Relaxed structures from a DFT study of the D023 Al3Zr(114) / 7 atomic planes of Ta-terminated rock-salt TaN(111) / D023 Al3Zr(114) junction

They can include metastable forms and reference structures, such as a clean host or a free molecule. Learned potentials proposed many of the starting structures, and made any amorphous part.

The stack (60 Al, 21 N, 28 Ta and 20 Zr atoms), relaxed in r2SCAN under constraints:
129
Lattice="5.5677 0 0 -2.7838 10.4971 0 0 0 45" pbc="T T F"
Zr 0 2.609 6.5
Al 0 7.767 6.55
Al 2.784 2.52 6.558
Al 1.392 5.143 6.554
Al 4.176 5.143 6.554
Zr 2.784 7.678 6.607
Al -1.39 10.392 6.554
Al 1.39 10.392 6.554
Al 1.39 1.472 8.916
Al 4.178 1.472 8.916
Al 0 4.097 8.92
Zr 2.784 4.186 8.863
Al -1.392 6.721 8.916
Al 1.392 6.721 8.916
Al 2.784 9.344 8.912
Zr 0 9.255 8.97
Al 1.412 3.036 11.242
Zr -0.006 5.785 11.199
Al 2.786 0.435 11.289
Al 4.184 3.059 11.292
Al 2.779 5.659 11.291
Al -1.408 8.327 11.269
Al 1.383 8.325 11.272
Zr 0 0.346 11.371
Al 1.388 4.551 13.543
Al -0.032 7.355 13.548
Zr 2.765 7.365 13.586
Al 0.076 1.995 13.673
Al 4.176 4.667 13.673
Al -1.405 9.94 13.661
Al 1.376 9.874 13.696
Zr 2.869 1.934 13.772
Al 1.203 6.136 15.587
Zr -0.154 3.491 16.048
Zr -0.21 8.88 15.965
Al 4.605 0.569 16.159
Al 1.761 1.267 16.238
Al -1.448 6.174 16.189
Al 2.621 3.818 16.31
Al 2.561 8.388 16.358
Ta 1.071 6.128 18.263
Ta 0.854 0.079 18.419
Ta 3.709 1.68 18.47
Ta 1.067 9.148 18.519
Ta 1.128 3.078 18.612
Ta 3.938 4.634 18.577
Ta -1.642 7.638 18.638
N 0.042 1.548 19.635
N 2.742 6.142 19.642
N 0.304 4.652 19.805
N 0.364 7.617 19.808
N 2.852 9.137 19.761
N 3.272 0.149 19.933
N 3.119 3.147 19.899
Ta 1.996 1.578 20.905
Ta -0.768 6.143 20.901
Ta -0.763 9.169 20.88
Ta -0.535 3.021 21.075
Ta 2.243 4.704 21.126
Ta 2.217 7.617 21.136
Ta 5.029 0.133 21.168
N 0.992 6.151 22.175
N 1.061 9.111 22.241
N 3.84 1.654 22.27
N 1.249 3.136 22.306
N 4.225 4.618 22.342
N 1.505 0.122 22.436
N -1.348 7.659 22.37
Ta 3.036 6.14 23.444
Ta 0.254 1.569 23.485
Ta 3.032 3.252 23.536
Ta 3.064 9.153 23.475
Ta 3.265 0.129 23.71
Ta 0.501 4.694 23.706
Ta 0.476 7.6 23.731
N -0.622 3.126 24.712
N -0.775 6.124 24.679
N 2.193 1.621 24.806
N -0.651 9.153 24.803
N 2.429 7.633 24.851
N 5.323 0.131 24.969
N 2.455 4.724 24.976
Ta 4.127 1.638 26.034
Ta 1.368 3.195 25.999
Ta 1.355 9.132 25.973
Ta -1.212 4.593 26.142
Ta -1.354 7.621 26.092
Ta 1.643 6.194 26.192
Ta 1.425 0.145 26.348
Al -0.124 2.453 28.301
Al 2.72 8.382 28.252
Al 3.945 0.099 28.422
Al 0.735 5.005 28.373
Al 3.458 5.704 28.452
Zr 2.65 2.781 28.563
Zr -0.077 7.889 28.645
Al 1.293 0.136 29.025
Zr -0.375 4.339 30.839
Al 3.888 1.605 30.938
Al 2.419 4.277 30.938
Al 1.117 6.829 30.949
Al -1.664 6.896 30.915
Zr 2.514 9.405 31.025
Al 1.108 1.722 31.068
Al -0.256 9.414 31.063
Zr 2.496 5.927 33.239
Al 5.285 0.613 33.32
Al 3.88 3.213 33.318
Al -0.29 5.837 33.322
Al -1.671 8.445 33.338
Al 1.12 8.442 33.341
Zr 2.502 0.488 33.411
Al 1.084 3.236 33.368
Zr -0.287 7.514 35.64
Zr -0.287 2.085 35.748
Al 2.497 2.174 35.69
Al 1.107 4.8 35.694
Al 3.887 4.8 35.694
Al 2.497 7.425 35.698
Al -1.679 10.048 35.694
Al 1.105 10.048 35.694
Zr 2.497 9.091 38.003
Al 1.105 1.128 38.057
Al 3.889 1.128 38.057
Zr 2.497 3.662 38.11
Al -0.287 3.751 38.053
Al -1.677 6.377 38.057
Al 1.103 6.377 38.057
Al -0.287 9.002 38.06

The stack (60 Al, 21 N, 28 Ta and 20 Zr atoms), relaxed in r2SCAN under constraints:
129
Lattice="5.5677 0 0 -2.7838 10.4971 0 0 0 45" pbc="T T F"
Zr 0 2.609 6.5
Al 0 7.767 6.55
Al 2.784 2.52 6.558
Al 1.392 5.143 6.554
Al 4.176 5.143 6.554
Zr 2.784 7.678 6.607
Al -1.39 10.392 6.554
Al 1.39 10.392 6.554
Al 1.39 1.472 8.916
Al 4.178 1.472 8.916
Al 0 4.097 8.92
Zr 2.784 4.186 8.863
Al -1.392 6.721 8.916
Al 1.392 6.721 8.916
Al 2.784 9.344 8.912
Zr 0 9.255 8.97
Al 4.155 3.041 11.242
Zr 0.008 5.786 11.199
Al 2.782 0.434 11.289
Al 1.385 3.057 11.284
Al 2.79 5.66 11.292
Al -1.384 8.322 11.274
Al 1.406 8.326 11.273
Zr 0 0.343 11.369
Al 4.186 4.562 13.547
Al 0.027 7.341 13.564
Zr 2.799 7.363 13.592
Al -0.07 1.995 13.659
Al 1.4 4.663 13.651
Al -1.372 9.87 13.691
Al 1.409 9.938 13.669
Zr 2.705 1.931 13.764
Al -1.22 6.134 15.616
Zr 0.166 3.505 16.012
Zr 0.204 8.893 15.975
Al 0.969 0.565 16.14
Al 3.842 1.257 16.234
Al 1.455 6.17 16.174
Al 2.957 3.775 16.278
Al 2.993 8.385 16.367
Ta -1.125 6.095 18.315
Ta 4.709 0.052 18.439
Ta 1.916 1.622 18.446
Ta 1.627 4.609 18.533
Ta -1.084 9.117 18.516
Ta 4.48 3.03 18.556
Ta 1.618 7.616 18.635
N 0.012 1.565 19.626
N -0.19 4.635 19.709
N 2.734 6.032 19.753
N -0.416 7.587 19.843
N 2.706 9.071 19.756
N 2.407 3.108 19.887
N 2.292 0.119 19.951
Ta 0.749 6.167 20.925
Ta 0.734 9.157 20.914
Ta 3.55 1.581 20.979
Ta 3.631 4.453 21.01
Ta 0.488 0.096 21.131
Ta 0.558 3.062 21.088
Ta 3.29 7.558 21.15
N -1.129 6.079 22.217
N -1.119 9.084 22.196
N 1.643 1.564 22.255
N 1.596 4.604 22.271
N 1.244 7.634 22.418
N 3.983 0.081 22.488
N 3.857 3.023 22.583
Ta -0.354 4.445 23.434
Ta -0.395 1.598 23.471
Ta 2.485 6.196 23.478
Ta 2.434 9.109 23.494
Ta -0.596 7.585 23.707
Ta 2.179 0.025 23.754
Ta 2.155 3.056 23.766
N 0.547 6.044 24.696
N 0.613 9.055 24.733
N 3.201 4.575 24.835
N 0.197 0.11 24.903
N 3.271 1.582 24.865
N 0.119 3.068 24.99
N 2.973 7.644 24.982
Ta 1.277 1.575 26.036
Ta -1.501 6.133 26.023
Ta 4.002 0.052 26.141
Ta 1.311 4.584 26.084
Ta 1.096 7.51 26.16
Ta -1.745 9.122 26.193
Ta 4.009 3.092 26.348
Al -0.072 0.824 28.306
Al -0.009 5.413 28.334
Al -0.865 7.955 28.388
Al 1.487 3.047 28.465
Al 1.969 8.653 28.464
Zr 2.783 5.729 28.587
Zr 2.726 0.352 28.691
Al 4.148 3.088 29.04
Zr 0.235 7.295 30.865
Al 1.525 9.852 30.941
Al 1.542 4.565 30.971
Al 3.009 7.229 30.967
Al -1.259 9.786 30.979
Zr 0.127 1.865 31.058
Al 2.898 1.889 31.087
Al 4.323 4.673 31.091
Al 0.144 3.574 33.35
Al 1.549 6.173 33.347
Zr 2.931 8.885 33.267
Al 1.523 0.904 33.371
Al 4.314 0.906 33.368
Zr 2.927 3.446 33.44
Al -1.223 6.192 33.395
Al 0.15 8.794 33.35
Al 1.541 2.51 35.723
Al 4.324 2.51 35.723
Al 2.933 5.134 35.719
Al -1.245 7.759 35.723
Al 1.543 7.759 35.723
Al -2.635 10.384 35.727
Zr 0.149 10.473 35.669
Zr 0.149 5.045 35.776
Zr 0.149 1.553 38.031
Al 2.933 1.464 38.089
Al 1.541 4.087 38.085
Al 4.324 4.087 38.085
Zr 2.933 6.622 38.139
Al 0.149 6.711 38.081
Al -1.241 9.336 38.085
Al 1.539 9.336 38.085

The stack (60 Al, 21 N, 28 Ta and 20 Zr atoms), relaxed in r2SCAN under constraints:
129
Lattice="5.5677 0 0 -2.7838 10.4971 0 0 0 45" pbc="T T F"
Zr 0 2.609 6.5
Al 0 7.767 6.55
Al 2.784 2.52 6.558
Al 1.392 5.143 6.554
Al 4.176 5.143 6.554
Zr 2.784 7.678 6.607
Al -1.39 10.392 6.554
Al 1.39 10.392 6.554
Al 1.39 1.472 8.916
Al 4.178 1.472 8.916
Al 0 4.097 8.92
Zr 2.784 4.186 8.863
Al -1.392 6.721 8.916
Al 1.392 6.721 8.916
Al 2.784 9.344 8.912
Zr 0 9.255 8.97
Al 1.407 3.034 11.242
Zr -0.011 5.782 11.199
Al 2.78 0.425 11.296
Al 4.179 3.055 11.292
Al 2.773 5.66 11.292
Al -1.414 8.325 11.27
Al 1.378 8.321 11.272
Zr -0.007 0.34 11.37
Al 1.379 4.55 13.549
Al -0.041 7.362 13.54
Zr 2.756 7.368 13.596
Al 0.07 1.98 13.663
Al 4.164 4.667 13.658
Al -1.414 9.936 13.67
Al 1.365 9.868 13.703
Zr 2.862 1.926 13.786
Al 1.171 6.149 15.584
Zr -0.211 3.484 16.017
Zr -0.203 8.841 15.966
Al 4.572 0.561 16.184
Al -1.478 6.177 16.195
Al 1.741 1.277 16.255
Al 2.562 3.843 16.272
Al 2.556 8.398 16.383
Ta 1.033 6.152 18.265
Ta 0.892 0.102 18.459
Ta 3.635 1.695 18.502
Ta 3.888 4.644 18.55
Ta 1.046 3.141 18.552
Ta -1.662 7.64 18.631
Ta 1.069 9.203 18.552
N 2.759 0.195 19.676
N 2.734 6.122 19.673
N 2.81 3.198 19.785
N 0.24 4.691 19.801
N 0.333 7.616 19.807
N 0.411 1.634 19.917
N 2.928 9.163 19.867
Ta 4.67 0.257 20.917
Ta 4.721 3.103 20.883
Ta -0.869 6.178 20.947
Ta -0.722 9.164 20.994
Ta 2.177 7.597 21.133
Ta 2.17 1.659 21.17
Ta 2.124 4.685 21.157
N 0.964 3.164 22.189
N 0.946 6.158 22.234
N 1.112 9.169 22.224
N 0.994 0.122 22.28
N 4.102 4.623 22.348
N -1.422 7.676 22.374
N 4.187 1.707 22.456
Ta 2.971 0.235 23.467
Ta 2.932 3.174 23.493
Ta 2.98 6.179 23.45
Ta 2.912 9.028 23.53
Ta 0.41 1.693 23.699
Ta 0.415 4.623 23.683
Ta 0.41 7.676 23.688
N -0.792 3.2 24.729
N -0.75 9.146 24.708
N 4.981 0.155 24.819
N -0.672 6.152 24.778
N 2.195 4.757 24.926
N 2.323 1.635 24.955
N 2.112 7.5 24.981
Ta 1.236 3.116 26.049
Ta -1.631 7.677 26.031
Ta 4.2 1.706 26.144
Ta 3.979 4.644 26.111
Ta 1.219 9.174 26.053
Ta 1.4 0.1 26.173
Ta 1.176 6.125 26.401
Al -0.301 8.492 28.291
Al 0.579 1.249 28.397
Al -0.305 3.78 28.365
Al 3.316 0.635 28.462
Al 3.767 6.195 28.451
Zr 2.472 3.512 28.608
Zr 2.46 8.846 28.648
Al 1.08 6.155 29.055
Zr 5.007 1.931 30.862
Al -1.871 9.93 30.948
Al 0.916 9.874 30.921
Al 2.23 1.987 30.958
Al 3.69 4.672 30.974
Zr -0.475 7.372 31.05
Al 0.91 4.552 31.091
Al 2.323 7.357 31.083
Zr 2.289 0.336 33.253
Al 5.071 0.431 33.343
Al 3.673 3.052 33.344
Al -0.49 5.654 33.344
Al 0.877 3.032 33.389
Zr 2.294 5.781 33.434
Al -1.872 8.323 33.363
Al 0.903 8.318 33.362
Al 0.892 1.464 35.716
Al 3.672 1.464 35.716
Al 2.282 4.089 35.713
Al 0.89 6.712 35.716
Al 3.674 6.712 35.716
Zr 2.282 9.247 35.663
Al -0.502 9.336 35.72
Zr -0.502 4.178 35.77
Zr -0.502 7.67 38.025
Al -0.502 2.512 38.075
Zr 2.282 2.601 38.133
Al 0.89 5.135 38.079
Al 3.674 5.135 38.079
Al 2.282 7.759 38.083
Al -1.896 10.384 38.079
Al 0.892 10.384 38.079

The stack (60 Al, 21 N, 28 Ta and 20 Zr atoms), relaxed in r2SCAN under constraints:
129
Lattice="5.5677 0 0 -2.7838 10.4971 0 0 0 45" pbc="T T F"
Zr 0 2.609 6.5
Al 0 7.767 6.55
Al 2.784 2.52 6.558
Al 1.392 5.143 6.554
Al 4.176 5.143 6.554
Zr 2.784 7.678 6.607
Al -1.39 10.392 6.554
Al 1.39 10.392 6.554
Al 1.39 1.472 8.916
Al 4.178 1.472 8.916
Al 0 4.097 8.92
Zr 2.784 4.186 8.863
Al -1.392 6.721 8.916
Al 1.392 6.721 8.916
Al 2.784 9.344 8.912
Zr 0 9.255 8.97
Al 2.784 0.453 11.227
Zr 0.001 5.785 11.228
Al 1.395 3.063 11.259
Al 4.172 3.063 11.256
Al 2.784 5.683 11.29
Al -1.394 8.311 11.285
Al 1.394 8.311 11.286
Zr 0 0.34 11.359
Zr 2.786 1.929 13.635
Al 0.003 2.03 13.636
Al 1.384 4.633 13.628
Al 4.183 4.628 13.625
Zr 2.783 7.353 13.609
Al -1.379 9.889 13.644
Al 1.374 9.889 13.642
Al 0 7.255 13.662
Al 2.783 3.606 15.887
Al 2.772 9.131 15.9
Al 1.399 1.004 15.979
Al 4.175 1.006 15.978
Al -1.423 6.157 16.023
Zr -0.01 8.828 15.972
Zr 0.004 3.523 16.06
Al 1.429 6.171 16.062
Ta 0.011 0.26 18.234
Ta 2.819 7.743 18.241
Ta 2.783 1.796 18.285
Ta 2.789 4.793 18.279
Ta 0.019 6.264 18.438
Ta -0.031 9.279 18.72
Ta -0.093 3.288 18.836
N 3.877 0.366 19.629
N 1.122 7.752 19.624
N 0.993 1.725 19.687
N 1.095 4.843 19.674
N 3.523 6.285 19.735
N -2.045 9.265 19.7
N 3.467 3.284 19.789
Ta 1.929 0.267 20.817
Ta -0.887 7.766 20.814
Ta -0.934 4.802 20.851
Ta 4.621 1.753 21.051
Ta 1.678 3.34 21.124
Ta 1.715 6.314 21.104
Ta 1.755 9.282 21.081
N 0.189 0.219 22.107
N 2.926 7.792 22.144
N 2.704 1.801 22.234
N 2.885 4.832 22.175
N -0.301 6.307 22.324
N -0.26 9.267 22.293
N -0.347 3.383 22.361
Ta 3.731 0.262 23.344
Ta 0.787 1.849 23.417
Ta 0.87 4.817 23.387
Ta 0.91 7.785 23.364
Ta -2.009 9.297 23.617
Ta 3.48 3.335 23.651
Ta 3.512 6.333 23.654
N 1.942 0.318 24.679
N -0.898 7.814 24.733
N 4.416 1.877 24.781
N 1.532 3.236 24.839
N -0.898 4.834 24.768
N 1.502 6.347 24.844
N 1.531 9.256 24.794
Ta -0.065 0.314 25.633
Ta 2.656 4.821 25.747
Ta 2.606 7.834 26.029
Ta 2.626 1.806 26.183
Ta -0.17 3.342 26.234
Ta -0.194 6.356 26.227
Ta -0.164 9.306 26.189
Zr 5.405 0.079 28.406
Al -1.52 7.941 28.445
Al 1.196 7.928 28.406
Al 1.234 2.596 28.49
Al 4.01 2.597 28.489
Zr 2.635 5.271 28.496
Al -0.146 4.968 28.567
Al -0.158 10.493 28.581
Al -0.161 1.572 30.832
Zr 2.623 1.673 30.833
Al 1.251 4.21 30.826
Al 4.005 4.21 30.824
Al 2.626 6.844 30.806
Al -1.558 9.471 30.843
Al 1.242 9.466 30.839
Zr -0.158 6.746 30.858
Zr -0.159 3.262 33.109
Al 1.237 0.538 33.211
Al 4.013 0.538 33.209
Al 2.625 3.149 33.241
Al 1.231 5.788 33.182
Al 4.019 5.788 33.182
Zr 2.624 8.314 33.24
Al -0.159 8.416 33.178
Zr 2.625 4.843 35.498
Al 2.625 10.001 35.547
Al 1.231 2.129 35.551
Al 4.019 2.129 35.551
Al -0.159 4.754 35.555
Al -1.551 7.377 35.551
Al 1.233 7.377 35.551
Zr -0.159 9.912 35.605
Al 2.625 1.081 37.91
Al 1.235 3.706 37.914
Al 4.015 3.706 37.914
Al 2.625 6.331 37.918
Zr -0.159 6.42 37.86
Al -1.551 8.955 37.914
Al 1.233 8.955 37.914
Zr -0.159 0.992 37.967

One of the parted halves (30 Al, 21 N, 28 Ta and 10 Zr atoms), relaxed in r2SCAN with the first 16 atoms held:
89
Lattice="5.5677 0 0 -2.7838 10.4971 0 0 0 45" pbc="T T F"
Zr 0 2.609 6.5
Al 0 7.767 6.55
Al 2.784 2.52 6.558
Al 1.392 5.143 6.554
Al 4.176 5.143 6.554
Zr 2.784 7.678 6.607
Al -1.39 10.392 6.554
Al 1.39 10.392 6.554
Al 1.39 1.472 8.916
Al 4.178 1.472 8.916
Al 0 4.097 8.92
Zr 2.784 4.186 8.863
Al -1.392 6.721 8.916
Al 1.392 6.721 8.916
Al 2.784 9.344 8.912
Zr 0 9.255 8.97
Al 1.414 3.037 11.243
Zr -0.005 5.785 11.198
Al 2.786 0.435 11.291
Al 4.185 3.059 11.292
Al 2.779 5.659 11.29
Al -1.409 8.327 11.268
Al 1.382 8.325 11.271
Zr -0.001 0.346 11.372
Al 1.391 4.555 13.545
Al -0.035 7.351 13.549
Zr 2.762 7.363 13.582
Al 0.078 2.001 13.673
Al 4.177 4.669 13.667
Al -1.409 9.942 13.662
Al 1.375 9.874 13.696
Zr 2.872 1.935 13.775
Al 1.206 6.138 15.594
Zr -0.159 3.505 16.046
Zr -0.208 8.882 15.953
Al 4.608 0.568 16.163
Al 1.751 1.275 16.243
Al -1.446 6.174 16.174
Al 2.618 3.815 16.309
Al 2.562 8.388 16.341
Ta 1.049 6.133 18.284
Ta 0.879 0.101 18.455
Ta 3.705 1.695 18.462
Ta 1.065 9.16 18.5
Ta 1.113 3.095 18.608
Ta 3.931 4.635 18.584
Ta -1.658 7.633 18.625
N 0.015 1.571 19.637
N 2.743 6.172 19.636
N 2.841 9.12 19.732
N 0.283 4.649 19.812
N 0.356 7.63 19.8
N 3.228 0.155 19.895
N 3.144 3.151 19.905
Ta 2 1.625 20.921
Ta -0.769 6.149 20.894
Ta -0.769 9.179 20.874
Ta 5.035 0.114 21.132
Ta -0.504 3.012 21.117
Ta 2.231 4.726 21.087
Ta 2.238 7.636 21.142
N 3.819 1.601 22.176
N 1.007 6.164 22.16
N 1.049 9.127 22.2
N 4.157 4.598 22.341
N 1.486 0.124 22.413
N 1.402 3.178 22.393
N -1.331 7.663 22.363
Ta 3.041 6.158 23.437
Ta 0.276 1.63 23.456
Ta 3.118 9.143 23.528
Ta 3.314 0.129 23.713
Ta 3.333 3.042 23.722
Ta 0.541 4.739 23.738
Ta 0.519 7.638 23.712
N 2.029 1.605 24.649
N -0.79 6.177 24.615
N -0.648 9.131 24.762
N -0.311 3.151 24.877
N 2.46 4.62 24.864
N 2.524 7.624 24.936
N 5.324 0.152 24.96
Ta 1.407 9.128 25.947
Ta -1.229 4.666 26.043
Ta 1.594 0.152 26.141
Ta 4.396 1.646 26.07
Ta 1.564 3.11 26.057
Ta 1.613 6.127 26.068
Ta -1.199 7.61 26.133

One of the parted halves (30 Al and 10 Zr atoms), relaxed in r2SCAN with the first 16 atoms held:
40
Lattice="5.5677 0 0 -2.7838 10.4971 0 0 0 45" pbc="T T F"
Zr -0.287 7.514 35.64
Zr -0.287 2.085 35.748
Al 2.497 2.174 35.69
Al 1.107 4.8 35.694
Al 3.887 4.8 35.694
Al 2.497 7.425 35.698
Al -1.679 10.048 35.694
Al 1.105 10.048 35.694
Zr 2.497 9.091 38.003
Al 1.105 1.128 38.057
Al 3.889 1.128 38.057
Zr 2.497 3.662 38.11
Al -0.287 3.751 38.053
Al -1.677 6.377 38.057
Al 1.103 6.377 38.057
Al -0.287 9.002 38.06
Al 1.116 5.276 28.366
Al 3.879 5.277 28.367
Al 2.497 7.82 28.431
Al -0.287 2.498 28.521
Zr 2.497 2.744 28.631
Al 1.138 0.045 28.739
Al 3.855 0.047 28.742
Zr -0.286 7.835 28.732
Zr -0.287 4.325 30.889
Al 2.496 4.288 30.928
Al -1.692 6.847 30.901
Al 1.118 6.847 30.902
Al 1.114 1.663 30.998
Al 3.879 1.663 30.998
Al -0.288 9.498 31.003
Zr 2.496 9.404 31.051
Zr 2.498 5.936 33.232
Al 5.281 0.617 33.316
Al 1.102 3.219 33.335
Al 3.892 3.219 33.335
Al -0.287 5.819 33.343
Al -1.679 8.452 33.332
Al 1.106 8.452 33.333
Zr 2.496 0.485 33.42
